Relaxed crystal structures

GdCu11AlNb3O16 (P1), relaxed in r2SCAN:
{"group": "P1", "cell": {"a": 6.286, "b": 6.647, "c": 9.683, "alpha": 92.45, "beta": 83.42, "gamma": 90.82}, "sites": [["Gd", "1a", 0.0991, 0.2598, 0.3037], ["Al", "1a", 0.0291, -0.0276, 0.5165], ["Nb", "1a", 0.5278, 0.4961, 0.5205], ["Nb", "1a", 0.4429, 1.0191, 0.9823], ["Nb", "1a", 0.9455, 0.4995, 0.9921], ["Cu", "1a", -0.0688, -0.0681, -0.0312], ["Cu", "1a", 0.4298, 0.507, 0.0579], ["Cu", "1a", 0.5514, 0.0098, 0.4054], ["Cu", "1a", 0.0148, 0.5015, 0.5954], ["Cu", "1a", 0.6252, 0.3151, 0.2326], ["Cu", "1a", 0.3639, 0.7126, 0.2772], ["Cu", "1a", 0.8022, 0.7284, 0.3103], ["Cu", "1a", 0.2019, 0.2811, 0.7474], ["Cu", "1a", 0.7675, 0.2795, 0.7422], ["Cu", "1a", 0.2087, 0.714, 0.7694], ["Cu", "1a", 0.7657, 0.695, 0.77], ["O", "1a", 0.2604, 0.9905, 0.3927], ["O", "1a", 0.8485, 0, 0.3883], ["O", "1a", 0.0182, 0.2164, 0.5928], ["O", "1a", 0.0022, 0.7819, 0.6302], ["O", "1a", 0.2852, 0.5115, 0.4141], ["O", "1a", 0.7766, 0.4561, 0.3755], ["O", "1a", 0.5059, 0.2713, 0.623], ["O", "1a", 0.5122, 0.7092, 0.6475], ["O", "1a", 0.2259, 0.0147, 0.8677], ["O", "1a", 0.7031, 0.0352, 0.8713], ["O", "1a", 0.3953, 0.2319, 0.1264], ["O", "1a", 0.4273, 0.7958, 0.0892], ["O", "1a", 0.2277, 0.4893, 0.8971], ["O", "1a", 0.6906, 0.4861, 0.9025], ["O", "1a", 0.9292, 0.2759, 0.1082], ["O", "1a", -0.0629, 0.7305, 0.108]]}
